Relaxed structures from a DFT study of interstitial O in a stack of amorphous HfO2 between W(110) electrodes with 6.2 more O per nm²

They can include metastable forms and reference structures, such as a clean host or a free molecule. Learned potentials proposed many of the starting structures, and made any amorphous part.

A periodic cell (Hf52O119W80), relaxed in r2SCAN:
251
Lattice="10.3903 0 0 -0.9665 10.9352 0 -1.0394 0.0606 28.8357" pbc="T T T"
W 0.154 2.021 0.014
W 7.915 2.562 0.021
W 5.197 3.372 -0.002
W 7.714 5.364 -0.002
W 7.166 10.816 0.021
W 2.555 4.049 0.059
W -0.081 4.803 0.331
W 0.886 8.524 2.14
W 5.968 9.869 2.147
W 3.288 10.58 2.127
W 1.6 0.314 2.176
W 9.351 0.988 2.224
W 6.673 1.67 2.219
W 4.024 2.356 2.162
W 1.383 3.012 2.243
W 6.466 4.394 2.216
W 3.799 5.086 2.217
W 8.839 6.5 2.231
W 6.21 7.138 2.166
W 3.56 7.85 2.165
W 8.618 9.189 2.166
W 9.097 3.698 2.28
W 1.148 5.811 2.269
W 5.458 0.666 4.412
W 2.801 1.336 4.443
W 5.222 3.4 4.447
W 2.57 4.079 4.448
W 4.997 6.144 4.429
W 2.341 6.827 4.448
W 7.412 8.186 4.438
W 4.738 8.881 4.402
W 2.08 9.555 4.431
W -0.573 10.231 4.44
W 7.163 10.911 4.45
W 0.147 2.021 4.494
W 7.886 2.706 4.474
W -0.101 4.756 4.473
W 7.64 5.441 4.465
W -0.338 7.501 4.454
W 3.558 7.854 6.641
W 0.866 8.554 6.645
W 5.96 9.853 6.64
W 9.352 0.98 6.743
W 6.68 1.685 6.651
W 3.998 2.373 6.658
W 1.355 3.051 6.728
W 6.441 4.395 6.699
W 3.804 5.087 6.679
W 1.089 5.782 6.655
W 6.204 7.14 6.672
W 8.6 9.175 6.709
W 3.282 10.566 6.679
W 1.597 0.303 6.761
W 9.098 3.744 6.782
W 8.851 6.45 6.766
W 2.273 6.851 8.612
W 5.507 0.676 8.703
W 7.129 10.892 8.844
W 7.922 2.667 8.92
W 5.318 3.289 8.93
W 2.575 4.146 8.853
W 5.011 6.099 8.86
W -0.232 7.4 8.899
W 4.807 8.739 8.907
W -0.503 10.11 8.913
W 3.026 1.442 9.027
W 0.335 2.073 9.02
W 7.375 8.106 8.96
W 2.103 9.645 8.981
W 7.578 5.424 9.056
W 0.03 4.691 9.199
O 3.301 5.826 10.12
O 5.377 10.364 10.167
O 3.585 3.143 10.331
O 7.928 9.638 10.26
O 0.623 0.593 10.394
O 8.224 4.024 10.449
O 8.281 1.315 10.519
O 5.716 4.742 10.475
O 3.361 8.705 10.502
O 7.854 6.843 10.56
O 3.119 0.171 10.8
O 0.311 3.236 10.757
O 0.061 6.299 10.773
Hf 1.693 7.613 11.377
Hf 6.752 2.873 11.594
O -0.058 8.618 11.821
Hf 3.844 10.409 11.823
Hf 4.035 4.911 11.867
Hf 6.922 10.614 11.901
Hf 0.49 10.575 12.006
O 6.163 1.001 12.055
Hf 9.01 7.158 12.214
O 9.836 0.172 12.534
Hf -0.108 2.392 12.525
O 5.396 9.203 12.464
O 2.534 6.248 12.58
O 2.285 9.223 12.728
O 1.721 1.519 12.916
O 8.249 2.532 12.922
O 5.39 3.599 12.926
O 7.867 8.812 12.904
O 2.899 3.87 13.194
O 5.108 6.129 13.187
O -0.004 6.464 13.563
O 4.179 0.383 13.714
O -0.027 4.001 13.725
O 7.768 6.387 13.728
Hf 6.123 7.838 13.784
O 7.683 0.092 14.08
Hf 3.212 2.117 14.225
Hf 1.622 5.233 14.15
O 0.25 9.892 14.159
Hf 8.666 10.156 14.46
O -0.399 1.379 14.634
Hf 2.201 9.781 14.733
Hf 5.413 4.775 14.756
Hf 8.038 2.115 14.946
O 7.264 4.04 14.949
Hf 9.097 5.424 14.991
O 4.542 8.717 14.953
O 7.168 8.861 15.32
O 1.904 3.255 15.493
O 3.449 5.556 15.477
O 4.494 3.094 15.596
O 2.335 0.764 15.667
O 5.807 6.619 15.831
O 2.155 8.017 15.813
O 6.389 1.422 15.947
O 0.633 5.581 15.91
Hf 5.602 10.293 15.889
O -1.089 7.527 15.998
O 9.324 3.187 16.228
Hf 0.61 1.923 16.34
O 3.474 10.386 16.445
O 8.431 0.499 16.519
Hf 3.932 7.402 16.638
O 8.783 10.752 16.572
O 8.189 5.518 16.883
Hf 7.454 7.473 16.953
Hf 0.629 7.361 17.138
Hf 2.824 4.305 17.179
Hf 5.429 2.403 17.442
O 0.557 9.524 17.351
O 6.093 9.114 17.468
Hf 2.933 0.054 17.629
O 4.885 4.431 17.711
O 2.565 6.275 17.712
O 0.864 3.404 17.799
O 3.457 2.069 17.976
O 7.33 3.148 18.108
Hf 9.234 4.197 18.056
O 1.038 0.966 18.278
O -0.045 5.82 18.44
O 5.876 0.588 18.579
O 8.661 8.191 18.569
O 4.033 8.398 18.63
O 6.521 6.731 18.746
Hf -1.051 10.132 18.66
O 1.202 7.836 19.141
O 7.514 10.886 19.128
O 2.525 4.299 19.274
Hf 6.153 4.788 19.342
Hf 5.717 9.689 19.423
O 2.281 10.675 19.548
Hf 7.731 1.82 19.684
O -0.784 2.626 19.677
Hf 1.47 2.581 19.708
O 8.148 5.065 19.74
O 5.638 2.762 19.763
Hf 1.306 5.81 19.94
Hf 2.676 8.585 20.148
Hf 8.083 7.076 20.209
Hf 4.682 1.087 20.387
O -0.579 9.878 20.515
O 6.643 8.521 20.847
O 3.103 2.24 20.938
O 4.175 9.878 20.863
O 6.847 0.586 20.968
O -0.384 6.745 21.001
O 2.797 6.663 21.04
O 0.811 4.096 21.103
O 5.848 5.231 21.212
O 0.848 1.451 21.592
O 7.759 2.893 21.585
O 1.775 9.212 21.923
Hf -0.625 2.982 22.134
Hf 0.1 10.295 22.268
O 7.743 6.867 22.412
O 4.876 1.127 22.453
O 4.119 8.107 22.819
Hf 6.913 1.35 22.92
Hf 2.429 2.326 22.929
Hf 6.969 4.876 22.872
Hf 6.119 8.131 22.916
Hf 3.495 10.063 22.895
O 9.11 4.762 23.007
Hf 3.308 6.195 23.016
Hf -0.564 6.714 22.995
O 2.705 0.284 23.234
O 8.94 1.282 23.188
O -0.953 8.833 23.207
O 5.711 10.139 23.342
O 3.028 4.221 23.438
O 1.401 6.723 23.512
O 5.413 6.147 23.573
O 6.293 3.183 23.68
O 0.597 2.664 23.818
O 0.777 0.065 24.761
O 3.618 10.181 24.927
O 2.97 2.084 24.988
O 6.244 8.18 24.998
O 6.781 1.17 25.102
Hf -0.732 1.421 25.1
O 7.249 5.287 25.128
O -0.861 6.985 25.067
O 3.347 6.372 25.204
O 1.063 8.972 25.193
Hf -1.015 9.118 25.296
O 7.835 10.458 25.259
Hf 1.805 10.965 25.371
O 8.703 3.151 25.459
Hf 2.814 4.037 25.638
O 0.96 4.955 25.561
Hf 5.793 10.142 25.647
Hf 6.524 3.138 25.747
O 4.832 4.328 25.721
Hf 1.43 7.009 25.718
Hf 5.478 6.33 25.806
Hf -1.194 5.071 26.183
O 0.002 1.041 27.281
O 0.076 6.645 27.284
O 4.79 7.646 27.345
O 2.84 0.184 27.37
O 7.31 4.112 27.371
O 2.143 8.254 27.442
O -0.614 9.134 27.37
O 4.618 10.422 27.416
O 5.285 2.315 27.456
O 2.499 3.003 27.451
O 7.033 9.658 27.471
O -0.269 3.796 27.641
W 4.48 0.634 28.749
W 1.748 1.328 28.719
W -1.227 7.501 28.746
W 6.498 8.013 28.724
W 3.763 8.82 28.709
W 1.108 9.528 28.73
W -1.61 10.346 28.718
W 4.148 6.068 28.807
W 1.487 6.745 28.818

A periodic cell (Hf52O119W80), relaxed in r2SCAN:
251
Lattice="10.3903 0 0 -0.9665 10.9352 0 -1.0394 0.0606 28.8357" pbc="T T T"
W 0.078 2.047 0.041
W 7.825 2.577 0.05
W 5.113 3.402 0.015
W 5.107 6.044 0.009
W 2.464 6.713 -0.001
W 7.101 10.844 0.027
W 2.478 4.074 0.061
W 7.63 5.405 0.056
W -0.171 4.817 0.289
W 0.818 8.545 2.144
W 3.221 10.606 2.141
W 1.537 0.337 2.187
W 9.286 1.01 2.235
W 6.605 1.695 2.238
W 3.954 2.383 2.174
W 1.313 3.039 2.245
W 6.392 4.417 2.236
W 3.724 5.109 2.232
W 8.773 6.526 2.244
W 6.14 7.167 2.185
W 3.49 7.874 2.177
W 8.554 9.211 2.178
W 5.901 9.895 2.157
W 9.032 3.729 2.281
W 1.066 5.825 2.258
W 5.388 0.689 4.422
W 4.923 6.165 4.435
W 7.345 8.209 4.441
W 4.666 8.905 4.408
W 2.013 9.573 4.443
W -0.637 10.247 4.444
W 2.733 1.355 4.459
W 0.083 2.04 4.498
W 7.818 2.728 4.478
W 5.148 3.419 4.461
W 2.497 4.099 4.461
W -0.167 4.776 4.474
W 7.57 5.462 4.468
W 2.263 6.848 4.453
W -0.403 7.519 4.465
W 7.097 10.933 4.455
W 3.481 7.868 6.646
W 5.892 9.881 6.634
W 9.29 0.987 6.729
W 6.616 1.702 6.662
W 3.934 2.391 6.686
W 6.377 4.419 6.705
W 3.729 5.1 6.683
W 1.01 5.791 6.675
W 6.134 7.164 6.656
W 0.79 8.561 6.664
W 8.541 9.187 6.71
W 3.217 10.583 6.693
W 1.54 0.314 6.772
W 1.291 3.058 6.751
W 9.031 3.756 6.764
W 8.793 6.464 6.77
W 2.191 6.864 8.612
W 5.456 0.699 8.724
W 4.942 6.15 8.828
W 7.9 2.677 8.903
W 2.531 4.144 8.865
W 7.314 8.14 8.903
W 4.754 8.781 8.898
W -0.556 10.112 8.912
W 7.091 10.919 8.852
W 0.251 2.04 9.009
W 5.282 3.312 8.955
W 7.509 5.412 9.032
W -0.334 7.379 8.964
W 2.079 9.626 8.973
W 2.994 1.43 9.068
W -0.085 4.648 9.216
O 3.246 5.84 10.106
O 7.924 9.649 10.227
O 5.352 10.386 10.168
O 5.761 4.921 10.33
O 0.715 0.581 10.371
O 3.58 3.184 10.358
O 8.286 4.07 10.408
O 8.076 6.927 10.388
O 8.322 1.313 10.53
O 3.369 8.688 10.509
O 0.321 3.187 10.712
O 3.168 0.094 10.803
O 0.132 6.203 10.762
Hf 1.772 7.545 11.413
Hf 6.896 2.743 11.632
O -0.003 8.598 11.672
Hf 4.119 4.866 11.811
Hf 3.888 10.353 11.901
Hf 7.011 10.528 11.942
Hf 0.532 10.542 12.046
O 6.27 0.916 12.157
Hf 9.104 7.12 12.209
O 9.885 0.145 12.536
Hf -0.058 2.372 12.537
O 5.466 9.165 12.471
O 2.624 6.157 12.553
O 2.331 9.132 12.741
O 5.585 3.663 12.756
O 1.769 1.515 12.876
O 7.922 8.74 12.856
O 8.328 2.578 13.013
O 5.155 6.103 13.117
O 3.19 3.848 13.326
O 0.219 4.031 13.536
O 0.136 6.534 13.534
O 7.871 6.292 13.646
O 4.179 0.3 13.737
Hf 6.205 7.726 13.76
Hf 1.764 5.185 14.148
O 0.301 9.831 14.081
O 7.785 0.082 14.226
Hf 3.139 2.021 14.341
Hf 8.74 10.13 14.576
O -0.383 1.384 14.66
Hf 5.343 4.673 14.686
Hf 2.211 9.689 14.775
O 4.526 8.639 14.869
O 7.124 3.937 15.035
Hf 9.25 5.487 15.007
Hf 8.1 2.195 15.093
O 7.208 8.77 15.277
O 4.63 2.865 15.467
O 3.494 5.479 15.487
O 1.926 3.178 15.559
O 2.286 0.641 15.704
O 5.849 6.558 15.712
O 2.241 7.931 15.807
Hf 5.539 10.193 15.751
O 9.491 3.576 15.863
O 0.802 5.583 15.888
O -0.987 7.469 16
O 6.623 1.276 16.156
O 3.511 10.384 16.41
Hf 0.484 1.766 16.464
O -1.404 10.555 16.493
Hf 4.015 7.29 16.609
O 8.19 5.513 16.812
Hf 7.483 7.416 16.93
Hf 2.708 4.275 17.239
Hf 0.732 7.268 17.189
O 5.989 9.047 17.323
O 9.039 1.849 17.416
Hf 5.392 2.409 17.382
O 0.763 9.38 17.411
O 4.831 4.429 17.569
Hf 2.984 0.039 17.658
O 2.635 6.267 17.727
O 3.444 2.06 17.889
O 0.817 3.286 17.85
Hf 9.187 4.083 17.909
O 7.179 3.222 18.153
O 1.108 0.841 18.376
O 0.054 5.665 18.394
Hf -1.003 9.961 18.459
O 5.935 0.62 18.627
O 6.404 6.747 18.635
O 8.652 8.037 18.58
O 4.023 8.363 18.643
O 7.474 10.55 19.008
Hf 7.959 1.532 19.224
O 1.206 7.74 19.244
O 2.442 4.25 19.311
Hf 6.148 4.751 19.252
Hf 5.652 9.503 19.327
O 8.174 5.056 19.512
O 2.402 10.658 19.558
O 5.317 2.97 19.736
Hf 1.386 2.513 19.766
O -0.83 2.562 19.96
Hf 1.244 5.763 20.014
Hf 2.688 8.585 20.165
Hf 7.933 6.926 20.27
Hf 4.785 1.176 20.369
O -0.51 9.889 20.381
O 6.577 8.475 20.833
O 6.971 1.039 20.927
O 3.035 2.137 20.946
O 4.303 9.931 20.867
O -0.485 6.636 21.017
O 6.293 5.573 21.112
O 2.81 6.631 21.068
O 0.86 4.084 21.252
O 0.8 1.459 21.682
O 7.752 3.321 21.947
O 1.831 9.267 21.9
Hf 0.132 10.347 22.105
Hf -0.654 3.067 22.201
O 4.897 1.196 22.45
O 7.788 7.018 22.582
O 4.093 8.173 22.819
Hf 6.889 1.595 22.9
Hf 2.406 2.361 22.921
Hf 6.094 8.218 22.895
Hf 3.526 10.145 22.871
Hf 7.066 4.98 22.983
Hf 3.293 6.263 23.036
Hf -0.539 6.868 23.004
O 8.905 1.352 23.191
O -0.87 8.999 23.215
O 2.68 0.317 23.265
O -1.161 4.929 23.342
O 5.729 10.224 23.321
O 3.006 4.276 23.46
O 1.42 6.85 23.547
O 5.378 6.194 23.566
O 6.136 3.337 23.786
O 0.591 2.683 23.894
O 3.661 10.248 24.913
O 0.808 0.202 25.019
O 3.042 2.148 24.981
O 6.16 8.252 25.009
O 6.796 1.269 25.12
Hf -0.775 1.464 25.071
O -0.813 7.121 25.089
O 7.235 5.372 25.211
O 3.334 6.439 25.241
O 1.116 9.065 25.225
O 7.828 10.492 25.244
Hf -0.962 9.244 25.301
Hf 2.821 0.119 25.379
O 8.658 3.196 25.489
O 0.975 5.027 25.533
Hf 2.821 4.081 25.61
Hf 5.768 10.228 25.602
Hf 1.433 7.11 25.733
Hf 6.488 3.211 25.795
O 4.797 4.423 25.831
Hf 5.45 6.421 25.789
Hf -1.079 5.099 25.978
O 0.041 6.645 27.293
O 2.789 0.22 27.401
O -0.079 1.045 27.383
O 4.733 7.667 27.384
O -0.665 9.142 27.402
O 4.569 10.456 27.42
O 5.211 2.341 27.479
O 2.438 3.049 27.452
O 7.249 4.147 27.477
O 2.093 8.296 27.471
O 6.991 9.707 27.482
O -0.311 3.869 27.604
W 1.679 1.358 28.735
W -1.287 7.521 28.746
W 6.441 8.058 28.742
W 3.712 8.855 28.726
W 1.058 9.567 28.749
W -1.684 10.364 28.731
W 4.419 0.669 28.754

A periodic cell (Hf52O118W80), relaxed in r2SCAN:
250
Lattice="10.3903 0 0 -0.9665 10.9352 0 -1.0394 0.0606 28.8357" pbc="T T T"
W 0.113 2.053 0.043
W 7.877 2.589 0.025
W 5.161 3.395 0.003
W 7.683 5.391 -0.001
W 7.129 10.842 0.028
W 2.522 4.073 0.064
W -0.112 4.83 0.338
W 0.857 8.549 2.149
W 3.259 10.605 2.139
W 1.571 0.337 2.187
W 9.32 1.013 2.234
W 6.644 1.695 2.227
W 3.994 2.38 2.17
W 6.435 4.418 2.219
W 3.77 5.109 2.223
W 8.811 6.526 2.235
W 6.181 7.161 2.17
W 3.531 7.873 2.173
W 8.588 9.213 2.174
W 5.939 9.894 2.155
W 1.355 3.037 2.253
W 9.066 3.727 2.287
W 1.12 5.835 2.276
W 5.433 0.69 4.418
W 4.969 6.168 4.431
W 7.386 8.21 4.44
W 4.712 8.905 4.407
W 2.055 9.579 4.44
W -0.597 10.254 4.445
W 2.777 1.36 4.454
W 0.124 2.043 4.498
W 7.859 2.73 4.475
W 5.195 3.424 4.454
W 2.545 4.101 4.456
W -0.127 4.779 4.474
W 7.612 5.466 4.466
W 2.314 6.851 4.454
W -0.364 7.524 4.46
W 7.138 10.934 4.454
W 3.53 7.878 6.644
W 5.939 9.879 6.64
W 9.335 0.998 6.738
W 6.659 1.706 6.655
W 3.98 2.394 6.672
W 1.335 3.073 6.74
W 6.419 4.421 6.696
W 3.777 5.107 6.683
W 1.058 5.8 6.66
W 6.18 7.164 6.667
W 0.842 8.575 6.653
W 8.581 9.196 6.713
W 3.263 10.588 6.69
W 1.582 0.324 6.771
W 9.076 3.766 6.767
W 8.831 6.474 6.764
W 2.24 6.869 8.608
W 5.502 0.7 8.718
W 4.982 6.135 8.843
W 7.124 10.917 8.845
W 7.941 2.687 8.891
W 5.31 3.311 8.94
W 2.56 4.163 8.858
W -0.258 7.409 8.91
W 7.357 8.131 8.941
W 4.793 8.771 8.905
W -0.512 10.134 8.916
W 3.03 1.459 9.043
W 0.33 2.076 9.027
W 2.099 9.66 8.991
W 7.54 5.436 9.051
W -0.037 4.686 9.215
O 3.278 5.866 10.129
O 5.379 10.38 10.181
O 7.935 9.654 10.252
O 0.641 0.611 10.412
O 3.595 3.196 10.361
O 8.295 4.068 10.411
O 5.765 4.846 10.396
O 8.296 1.322 10.515
O 7.901 6.883 10.523
O 3.378 8.711 10.509
O 3.141 0.163 10.812
O 0.35 3.245 10.759
O 0.084 6.276 10.768
Hf 1.747 7.577 11.388
Hf 6.817 2.81 11.544
Hf 4.068 4.883 11.826
O -0.009 8.595 11.795
Hf 3.876 10.404 11.837
Hf 6.98 10.571 11.912
Hf 0.514 10.55 12.004
O 6.237 0.967 12.125
Hf 9.051 7.158 12.193
O 9.865 0.151 12.547
Hf -0.06 2.362 12.515
O 5.432 9.208 12.494
O 2.557 6.182 12.583
O 2.33 9.183 12.731
O 5.515 3.644 12.826
O 1.767 1.501 12.905
O 8.303 2.532 12.878
O 7.893 8.794 12.89
O 3.031 3.836 13.245
O 5.128 6.117 13.165
O 0.045 6.459 13.556
O 4.214 0.337 13.729
O 0.009 3.979 13.743
O 7.812 6.378 13.691
Hf 6.165 7.794 13.763
O 0.293 9.861 14.131
O 7.749 0.092 14.213
Hf 1.68 5.17 14.163
Hf 3.214 2.055 14.267
O -0.377 1.413 14.579
Hf 8.732 10.158 14.55
Hf 5.443 4.715 14.691
Hf 2.225 9.735 14.737
Hf 8.073 2.138 14.891
O 7.334 4.043 14.898
Hf 9.15 5.459 14.941
O 4.536 8.662 14.947
O 7.179 8.808 15.306
O 4.71 2.909 15.471
O 1.961 3.2 15.522
O 3.496 5.463 15.476
O 2.334 0.695 15.672
O 5.846 6.569 15.781
O 2.201 7.965 15.804
Hf 5.578 10.215 15.839
O 0.674 5.537 15.912
O -1.035 7.536 16.017
O 6.726 1.305 16.184
O 9.255 2.976 16.337
Hf 0.585 1.801 16.363
O 3.522 10.441 16.416
O 8.836 10.83 16.495
Hf 3.971 7.295 16.6
O 8.244 5.495 16.825
Hf 7.482 7.445 16.942
Hf 2.759 4.272 17.233
Hf 0.693 7.33 17.165
Hf 5.441 2.347 17.404
O 0.641 9.454 17.382
O 6.167 9.2 17.454
O 4.853 4.363 17.66
O 2.618 6.264 17.696
Hf 1.991 10.96 17.652
O 0.857 3.333 17.782
O 3.458 2.069 17.934
Hf 9.25 4.179 18.029
O 7.272 3.175 18.139
O 1.065 0.916 18.295
O 0.033 5.762 18.422
Hf -1.143 10.125 18.462
O 5.805 0.629 18.644
O 6.449 6.697 18.636
O 8.581 8.159 18.608
O 4.064 8.446 18.593
O 8.424 0.042 19.04
O 1.224 7.78 19.188
O 2.435 4.298 19.302
Hf 6.169 4.759 19.254
Hf 5.711 9.746 19.413
O 8.176 5.062 19.604
O 2.289 10.673 19.569
Hf 7.713 1.874 19.727
O -0.796 2.645 19.665
Hf 1.398 2.559 19.722
O 5.609 2.823 19.868
Hf 1.227 5.809 20.034
Hf 2.732 8.55 20.135
Hf 7.929 7.009 20.259
Hf 4.654 1.112 20.411
O -0.6 9.948 20.351
O 6.567 8.528 20.835
O 3.043 2.227 20.941
O 4.172 9.902 20.88
O 6.854 0.613 20.997
O 2.813 6.628 21.048
O -0.489 6.737 21.002
O 6.172 5.494 21.107
O 0.779 4.09 21.177
O 0.787 1.468 21.609
O 7.762 2.942 21.62
O 1.766 9.215 21.86
Hf 0.085 10.298 22.089
Hf -0.642 3.016 22.219
O 4.829 1.147 22.479
O 7.734 6.979 22.52
O 4.056 8.128 22.831
Hf 6.879 1.381 22.939
Hf 2.4 2.32 22.942
Hf 6.984 4.934 22.917
Hf 6.057 8.168 22.92
Hf 3.438 10.078 22.893
Hf 3.262 6.213 23.047
Hf -0.597 6.804 23.011
O 9.094 4.826 23.056
O 2.617 0.267 23.247
O 8.902 1.312 23.231
O -0.912 8.937 23.196
O 5.679 10.166 23.346
O 2.985 4.232 23.44
O 5.364 6.147 23.536
O 1.367 6.764 23.516
O 6.264 3.231 23.676
O 0.58 2.665 23.872
O 3.61 10.199 24.922
O 0.773 0.149 24.988
O 2.994 2.103 24.98
O 6.15 8.196 25.003
O 6.75 1.202 25.112
Hf -0.784 1.437 25.143
O 7.216 5.335 25.137
O -0.878 7.05 25.079
O 3.31 6.391 25.22
O 1.072 9.005 25.196
Hf -1.001 9.189 25.306
O 7.799 10.464 25.252
Hf 2.772 0.068 25.396
O 8.667 3.189 25.465
Hf 2.778 4.055 25.639
O 0.926 4.987 25.565
Hf 5.749 10.162 25.648
O 4.794 4.354 25.722
Hf 1.397 7.047 25.734
Hf 6.484 3.167 25.752
Hf 5.435 6.354 25.825
Hf -1.217 5.105 26.19
O -0.066 1.057 27.348
O 0.045 6.67 27.295
O 2.813 0.21 27.395
O 2.458 3.022 27.449
O 7.27 4.137 27.374
O 4.751 7.67 27.362
O -0.646 9.155 27.384
O 4.58 10.446 27.422
O 5.25 2.34 27.458
O 2.11 8.28 27.457
O 6.997 9.686 27.476
O -0.303 3.823 27.645
W 1.716 1.355 28.737
W 6.467 8.043 28.731
W 3.731 8.845 28.723
W 1.077 9.553 28.745
W -1.648 10.366 28.734
W 4.447 0.66 28.76
W 4.115 6.093 28.813
W 1.456 6.768 28.831
W -1.257 7.529 28.754

A periodic cell (Hf52O119W80), relaxed in HSE06:
251
Lattice="10.3903 0 0 -0.9665 10.9352 0 -1.0394 0.0606 28.8357" pbc="T T T"
W 5.078 3.395 0.04
W 5.076 6.053 0.022
W 2.437 6.73 0.014
W 7.065 10.84 0.041
W 0.056 2.051 0.075
W 7.784 2.582 0.056
W 2.45 4.082 0.089
W 7.61 5.402 0.054
W -0.189 4.832 0.335
W 1.508 0.339 2.199
W 9.255 1.015 2.24
W 3.923 2.386 2.188
W 6.362 4.42 2.241
W 3.689 5.112 2.248
W 8.739 6.534 2.248
W 6.109 7.165 2.193
W 3.461 7.876 2.186
W 0.789 8.549 2.153
W 8.522 9.212 2.194
W 5.872 9.895 2.164
W 3.191 10.607 2.151
W 6.573 1.697 2.252
W 1.285 3.04 2.262
W 8.995 3.728 2.292
W 1.034 5.83 2.278
W 5.347 0.696 4.43
W 4.889 6.17 4.437
W 7.314 8.212 4.441
W 4.63 8.913 4.417
W -0.671 10.254 4.449
W 2.697 1.359 4.473
W 0.043 2.045 4.501
W 7.778 2.731 4.478
W 5.108 3.424 4.471
W 2.462 4.103 4.467
W -0.204 4.782 4.476
W 7.529 5.467 4.464
W 2.233 6.853 4.465
W -0.436 7.523 4.47
W 1.979 9.578 4.453
W 7.06 10.935 4.46
W 3.447 7.868 6.646
W 5.857 9.887 6.623
W 9.246 0.99 6.722
W 6.561 1.697 6.663
W 3.882 2.394 6.703
W 8.975 3.767 6.743
W 6.333 4.428 6.696
W 3.686 5.095 6.691
W 0.971 5.789 6.67
W 6.098 7.174 6.654
W 0.757 8.566 6.668
W 8.51 9.194 6.709
W 3.179 10.59 6.711
W 1.499 0.313 6.768
W 1.239 3.052 6.763
W 8.761 6.471 6.763
W 2.157 6.856 8.592
W 5.411 0.708 8.716
W 4.916 6.16 8.806
W 7.065 10.923 8.834
W 7.829 2.717 8.864
W 5.202 3.289 8.932
W 2.492 4.122 8.866
W -0.372 7.388 8.949
W 7.311 8.171 8.883
W 4.745 8.805 8.898
W -0.534 10.126 8.911
W 0.139 2.067 9.008
W 7.475 5.452 9.008
W 2.09 9.577 9.004
W 2.815 1.367 9.125
W -0.13 4.658 9.211
O 3.215 5.837 10.079
O 7.968 9.687 10.188
O 5.371 10.399 10.151
O 0.985 0.705 10.267
O 5.73 4.952 10.282
O 8.129 6.966 10.334
O 8.443 1.356 10.393
O 3.541 3.185 10.357
O 8.245 4.101 10.367
O 3.425 8.672 10.515
O 0.256 3.204 10.71
O 0.135 6.202 10.741
O 3.275 0.067 10.788
Hf 1.806 7.544 11.387
Hf 6.948 2.747 11.612
O 0.054 8.573 11.744
Hf 4.141 4.871 11.781
Hf 3.96 10.343 11.901
Hf 7.078 10.508 11.928
Hf 0.611 10.524 12.011
O 6.379 0.902 12.125
Hf 9.151 7.11 12.197
O -0.423 0.157 12.445
Hf 0.014 2.373 12.543
O 2.651 6.15 12.537
O 5.54 9.161 12.455
O 5.625 3.667 12.696
O 2.388 9.139 12.723
O 1.846 1.506 12.851
O 7.976 8.751 12.854
O 8.393 2.564 12.976
O 5.194 6.101 13.097
O 3.266 3.863 13.346
O 0.294 4.017 13.547
O 0.156 6.503 13.535
O 7.91 6.303 13.637
O 4.243 0.305 13.724
Hf 6.254 7.719 13.759
O 0.36 9.856 14.056
O 7.854 0.077 14.208
Hf 1.817 5.19 14.152
Hf 3.182 2.02 14.343
O -0.333 1.378 14.636
Hf 8.799 10.138 14.561
Hf 5.368 4.667 14.651
O 4.575 8.65 14.85
Hf 2.271 9.695 14.754
O 7.163 3.93 14.975
Hf 9.291 5.484 15.002
Hf 8.14 2.196 15.061
O 7.255 8.775 15.279
O 4.689 2.853 15.447
O 3.541 5.483 15.482
O 1.981 3.169 15.571
O 2.335 0.631 15.697
O 5.885 6.555 15.689
Hf 5.591 10.187 15.747
O 2.284 7.945 15.803
O -0.868 3.564 15.851
O 0.845 5.575 15.886
O -0.952 7.446 16.011
O 6.676 1.268 16.141
O 3.553 10.379 16.399
Hf 0.515 1.763 16.462
O -1.36 10.561 16.475
Hf 4.06 7.303 16.601
O 8.215 5.494 16.797
Hf 7.514 7.396 16.929
Hf 0.781 7.258 17.188
Hf 2.73 4.285 17.252
O 5.985 9.007 17.313
O 9.077 1.849 17.42
Hf 5.418 2.391 17.369
O 0.781 9.366 17.427
O 4.848 4.401 17.576
Hf 2.045 10.957 17.649
O 2.683 6.277 17.703
O 0.844 3.277 17.848
O 3.483 2.036 17.886
Hf 9.211 4.073 17.902
O 7.204 3.209 18.14
O 1.14 0.834 18.364
O 0.087 5.656 18.387
Hf -0.983 9.959 18.452
O 5.957 0.608 18.617
O 6.424 6.716 18.621
O 8.644 8.043 18.582
O 4.04 8.361 18.657
O 7.482 10.545 18.982
Hf 7.968 1.523 19.218
Hf 6.175 4.73 19.243
O 1.236 7.716 19.246
O 2.44 4.26 19.315
Hf 5.663 9.502 19.327
O 8.198 5.049 19.498
O 2.426 10.644 19.547
O 5.351 2.945 19.725
Hf 1.399 2.512 19.771
O -0.821 2.559 19.954
Hf 1.229 5.761 20.039
Hf 2.709 8.573 20.178
Hf 7.93 6.92 20.268
Hf 4.788 1.163 20.36
O -0.514 9.894 20.375
O 6.569 8.458 20.833
O 6.978 1.009 20.916
O 4.31 9.92 20.87
O 3.04 2.132 20.955
O -0.489 6.652 21.029
O 6.325 5.567 21.097
O 2.792 6.622 21.095
O 0.866 4.062 21.256
O 0.799 1.452 21.678
O 7.724 3.293 21.931
O 1.838 9.291 21.89
Hf 0.131 10.344 22.099
Hf -0.676 3.062 22.18
O 4.899 1.178 22.436
O 7.774 7.025 22.599
O 4.072 8.172 22.829
Hf 6.879 1.584 22.889
Hf 2.372 2.371 22.934
Hf 6.073 8.205 22.909
Hf 3.518 10.148 22.885
Hf 7.062 4.969 22.973
Hf -0.562 6.86 23.023
Hf 3.275 6.262 23.066
O 8.892 1.349 23.184
O -0.859 9.005 23.234
O 2.66 0.322 23.285
O -1.19 4.919 23.251
O 5.711 10.212 23.338
O 2.969 4.281 23.488
O 5.367 6.191 23.561
O 1.4 6.852 23.574
O 6.141 3.328 23.781
O 0.555 2.677 23.88
O 3.644 10.28 24.924
O 2.99 2.161 24.997
O 6.109 8.246 25.026
O 0.779 0.218 25.063
O 6.812 1.269 25.116
Hf -0.815 1.473 25.058
O -0.83 7.117 25.106
O 7.224 5.364 25.224
O 3.316 6.426 25.261
O 1.1 9.074 25.255
Hf -0.968 9.251 25.321
O 7.812 10.481 25.256
Hf 2.793 0.132 25.394
O 8.656 3.212 25.509
Hf 2.794 4.093 25.646
O 0.939 5.033 25.579
Hf 5.752 10.227 25.61
Hf 1.411 7.105 25.749
Hf 6.481 3.208 25.789
O 4.784 4.407 25.819
Hf 5.435 6.403 25.819
Hf -1.129 5.124 26.09
O 0.029 6.685 27.312
O 2.761 0.22 27.428
O 4.708 7.659 27.417
O -0.683 9.156 27.435
O 4.539 10.444 27.442
O -0.085 1.029 27.456
O 5.16 2.322 27.517
O 2.408 3.05 27.487
O 7.184 4.126 27.478
O 2.076 8.304 27.502
O 6.971 9.712 27.51
O -0.346 3.864 27.654
W 3.69 8.856 28.737
W 4.39 0.667 28.761
W 1.661 1.37 28.754
W -1.306 7.526 28.759
W 6.407 8.061 28.751
W 1.044 9.579 28.76
W -1.721 10.364 28.751
